Relaxed surfaces of Ag3Pb2Cl7 (Cm)

Miller indices refer to the conventional cell with roughly a = 13.0 Å, b = 4.0 Å, c = 11.6 Å, beta = 105.0°. A slab's termination, or an adsorbate's site, needn't be the most stable one. Unless it was free, the lattice is the bulk crystal's, which may come from another functional.

A (010) slab (18 Ag, 42 Cl and 12 Pb atoms), relaxed in r2SCAN+rVV10 with the first 24 atoms held:
72
Lattice="11.6552 0 0 3.5655 12.1222 0 0 0 24.582" pbc="T T F"
Ag 11.696 0.181 11.275
Cl 2.711 0.437 11.275
Ag 6.938 1.372 11.275
Cl 5.129 3.212 11.275
Pb 10.197 3.898 11.275
Cl 1.807 4.326 11.275
Cl 7.904 5.792 11.275
Cl 13.515 8.084 11.275
Pb 4.727 8.592 11.275
Cl 10.119 8.876 11.275
Ag 8.182 10.745 11.275
Cl 12.658 11.884 11.275
Cl 11.732 2.023 13.307
Pb 2.944 2.531 13.307
Cl 8.336 2.815 13.307
Ag 6.4 4.683 13.307
Cl 10.875 5.823 13.307
Ag 13.479 6.242 13.307
Cl 4.493 6.498 13.307
Ag 8.721 7.434 13.307
Cl 6.912 9.273 13.307
Pb 11.979 9.959 13.307
Cl 3.59 10.387 13.307
Cl 9.687 11.854 13.307
Cl 12.632 11.965 6.9
Cl 8.127 5.599 6.951
Cl 2.396 0.298 7.057
Cl 13.478 8.096 7.234
Ag 7.109 1.36 7.312
Cl 5.286 3.027 7.309
Cl 1.746 4.33 7.288
Cl 9.765 9.159 7.254
Ag 11.492 0.24 7.423
Pb 10.307 3.99 7.363
Pb 4.43 8.608 7.37
Ag 7.935 10.936 7.514
Pb 2.994 2.511 8.938
Ag 8.483 7.284 8.98
Pb 11.754 9.971 9.001
Ag 6.49 4.715 9.105
Cl 4.536 6.527 9.083
Cl 8.476 2.874 9.181
Cl 10.804 5.87 9.202
Cl 3.543 10.342 9.218
Cl 11.702 2.067 9.286
Ag 13.475 6.193 9.279
Cl 6.788 9.193 9.256
Cl 9.644 11.954 9.3
Ag 11.692 0.132 15.303
Cl 5.005 3.132 15.326
Cl 7.862 5.893 15.282
Cl 13.485 8.128 15.296
Cl 1.76 4.281 15.364
Cl 10.259 8.935 15.401
Cl 12.587 11.931 15.38
Cl 2.753 0.466 15.499
Ag 8.273 10.776 15.477
Ag 6.7 1.222 15.602
Pb 9.971 3.91 15.581
Pb 4.776 8.572 15.644
Ag 6.153 4.874 17.068
Pb 2.647 2.547 17.212
Ag 13.275 6.301 17.159
Pb 12.09 10.051 17.219
Cl 11.695 2.035 17.348
Cl 7.983 3.098 17.328
Ag 8.892 7.421 17.27
Cl 7.068 9.088 17.273
Cl 3.529 10.391 17.294
Cl 4.178 6.359 17.525
Cl 9.91 11.66 17.631
Cl 10.849 5.903 17.682

A (201) slab (18 Ag, 42 Cl and 12 Pb atoms), relaxed in r2SCAN+rVV10 with the first 28 atoms held:
72
Lattice="8.1296 0 0 -2.0324 14.7416 0 0 0 28.8058" pbc="T T F"
Ag 0 3.736 12.012
Ag 4.065 3.736 12.012
Cl 2.032 11.316 12.002
Cl 6.097 11.316 12.002
Cl 2.032 5.155 13.172
Cl 6.097 5.155 13.172
Cl 0 13.84 13.39
Cl 4.065 13.84 13.39
Ag 0 6.982 13.564
Ag 4.065 6.982 13.564
Pb 0 11.017 14.106
Pb 4.065 11.017 14.106
Cl 0 2.435 14.366
Cl 4.065 2.435 14.366
Cl 2.032 8.745 14.383
Cl 6.097 8.745 14.383
Ag 2.032 14.63 15.054
Ag 6.097 14.63 15.054
Pb 2.032 3.844 15.841
Pb 6.097 3.844 15.841
Cl 2.032 12.091 15.918
Cl 6.097 12.091 15.918
Cl 0 5.985 16.064
Cl 4.065 5.985 16.064
Cl 2.032 0.691 16.794
Cl 6.097 0.691 16.794
Ag 2.032 7.853 16.804
Ag 6.097 7.853 16.804
Cl -0.19 7.119 7.355
Ag 1.92 1.121 8.157
Cl 4.263 1.121 8.412
Cl 7.707 1.103 8.374
Cl 4.378 4.955 8.371
Cl 1.909 9.875 8.513
Cl 5.837 9.528 8.661
Ag 6.157 3.166 8.986
Pb 1.933 7.265 9.028
Ag 2.734 3.507 9.499
Pb 6.259 7.017 9.531
Cl -0.075 13.172 9.471
Cl 0.285 4.607 9.628
Cl 4.052 13.029 9.557
Ag -0.224 10.591 9.883
Ag 3.921 10.467 10.199
Pb 5.976 14.409 10.926
Pb 2.038 14.355 10.965
Cl 3.958 7.918 11.207
Cl 0.234 8.052 11.153
Cl 2.08 1.9 11.352
Cl 5.994 1.958 11.389
Cl -0.092 9.312 18.023
Cl -0.013 3.199 18.084
Cl 4.042 9.287 18.117
Ag 6.079 11.157 18.307
Cl 4.062 3.31 18.356
Ag 2.192 11.363 18.471
Pb -0.043 0.373 18.898
Pb 4.069 0.595 18.936
Cl 2.105 6.387 19.081
Cl 5.915 6.403 19.152
Cl 0.121 12.854 19.309
Cl 4.307 12.717 19.395
Ag 1.751 3.888 20.023
Ag 6.359 3.915 20.016
Pb -0.059 7.567 20.463
Pb 3.92 8.084 20.515
Cl 2.019 1.44 20.704
Cl 6.145 1.454 20.705
Ag -0.644 11.054 20.732
Cl 1.903 9.897 21.011
Cl 0.009 5.069 21.677
Cl 6.101 9.419 21.841

A (101) slab (18 Ag, 42 Cl and 12 Pb atoms), relaxed in r2SCAN+rVV10 with the first 28 atoms held:
72
Lattice="8.1296 0 0 0 19.4581 0 0 0 25.3116" pbc="T T F"
Cl 0 6.724 10.815
Cl 4.065 6.724 10.815
Cl 2.032 10.179 10.841
Cl 6.097 10.179 10.841
Cl 0 12.967 11.564
Cl 4.065 12.967 11.564
Cl 2.032 16.441 11.688
Cl 6.097 16.441 11.688
Cl 2.032 0.843 12.459
Cl 6.097 0.843 12.459
Ag 0 2.835 12.716
Ag 4.065 2.835 12.716
Pb 0 18.17 12.771
Pb 4.065 18.17 12.771
Pb 0 10.408 12.953
Pb 4.065 10.408 12.953
Ag 2.032 14.142 12.982
Ag 6.097 14.142 12.982
Ag 0 6.364 13.422
Ag 4.065 6.364 13.422
Cl 2.032 4.496 13.492
Cl 6.097 4.496 13.492
Cl 2.032 8.274 13.781
Cl 6.097 8.274 13.781
Cl 2.032 11.895 14.445
Cl 6.097 11.895 14.445
Cl 0 15.349 14.471
Cl 4.065 15.349 14.471
Cl 0.015 4.953 7.331
Cl 2.109 7.734 7.979
Cl 6.059 7.766 7.965
Cl 4.063 11.457 8.02
Cl 8.123 11.489 7.974
Cl 3.977 15.093 8.542
Cl 8.04 15.157 8.547
Ag 0.027 9.032 8.847
Ag 1.995 16.843 9.068
Ag 6.06 16.841 9.063
Pb 6.225 5.381 9.226
Ag 4.076 9.036 9.171
Pb 1.92 5.364 9.276
Pb 2.083 12.923 9.303
Pb 6.128 12.93 9.303
Cl 4.119 18.668 9.589
Cl 0.065 18.767 9.618
Ag 2.058 1.106 9.813
Ag 6.103 1.086 9.817
Cl 4.047 2.903 10
Cl 8.091 2.988 10.155
Cl 2.028 18.093 15.008
Cl 6.063 18.234 15.155
Cl 4.157 2.108 15.352
Cl 8.124 2.09 15.372
Ag 1.089 8.937 16.039
Cl 0.026 6.028 16.144
Cl 4.149 6.036 16.15
Ag 5.173 8.858 16.072
Pb 6.14 4.144 16.19
Pb 2.067 3.754 16.285
Pb 1.98 15.512 16.641
Pb 6.034 15.788 16.58
Ag 3.678 19.391 16.787
Ag 0.621 19.411 16.919
Ag 2.02 11.762 17.196
Ag 6.062 11.856 17.171
Cl 3.224 9.564 17.424
Cl 7.283 9.645 17.398
Cl 0.168 13.417 17.585
Cl 4.171 13.459 17.565
Cl 0.057 17.17 17.956
Cl 4.022 17.178 17.98
Cl 2.133 1.639 18.201

A (110) slab (18 Ag, 42 Cl and 12 Pb atoms), relaxed in r2SCAN+rVV10 with the first 26 atoms held:
72
Lattice="11.6552 0 0 3.5655 12.7855 0 0 0 25.9817" pbc="T T F"
Cl 5.129 4.338 11.064
Cl 6.912 10.731 11.064
Ag 6.938 2.594 11.649
Ag 8.721 8.986 11.649
Cl 2.711 1.707 11.946
Cl 4.493 8.099 11.946
Ag 11.696 1.464 12.028
Ag 13.479 7.857 12.028
Cl 9.092 1.066 12.161
Cl 10.875 7.459 12.161
Ag 6.4 6.379 12.523
Ag 8.182 12.772 12.523
Cl 8.336 4.607 13.117
Cl 10.119 11 13.117
Pb 2.944 4.338 13.208
Pb 4.727 10.73 13.208
Cl 11.732 3.856 13.369
Cl 13.515 10.249 13.369
Cl 6.121 1.684 14.097
Cl 7.904 8.077 14.097
Cl 11.68 0.293 14.564
Cl 13.462 6.686 14.564
Pb 10.197 6.281 14.7
Pb 11.979 12.673 14.7
Cl 5.129 5.63 14.918
Cl 6.912 12.023 14.918
Cl 5.285 2.936 7.442
Cl 4.192 6.845 7.935
Cl 2.481 0.345 8.013
Ag 7.353 1.64 8.132
Cl 11.007 6.017 8.178
Cl 12.704 12.65 8.174
Ag 11.607 0.223 8.447
Ag 13.382 6.701 8.366
Ag 6.096 5.144 8.648
Cl 9.973 10.219 8.816
Ag 7.972 11.777 8.817
Ag 9.617 7.781 9.224
Pb 3.137 2.841 9.371
Cl 8.291 3.8 9.353
Cl 11.835 2.644 9.502
Pb 4.771 9.152 9.459
Cl 13.536 9.086 9.567
Cl 7.181 7.348 9.848
Cl 6.049 0.528 10.265
Pb 10.476 4.764 10.737
Pb 11.923 11.429 10.67
Cl 1.875 5.381 10.753
Cl 3.607 11.741 10.785
Ag 6.787 3.869 15.665
Cl 2.764 3.072 15.793
Cl 4.56 9.316 15.822
Cl 9.113 2.44 15.946
Ag 11.797 2.745 15.918
Ag 13.454 9.378 15.903
Cl 10.751 8.832 16.04
Ag 6.909 8.422 16.43
Ag 4.854 1.702 16.639
Pb 2.833 5.842 16.942
Ag 8.09 11.021 16.892
Cl 8.454 6.101 17.018
Pb 4.737 12.265 17.093
Cl 10.307 12.501 17.056
Cl 11.782 5.187 17.216
Cl 13.473 11.66 17.285
Cl 6.508 3.119 18.2
Cl 13.494 8.059 18.244
Pb 8.661 1.287 18.343
Pb 10.403 7.56 18.328
Cl 3.442 0.298 18.405
Cl 11.659 1.676 18.357
Cl 8.115 9.214 18.621
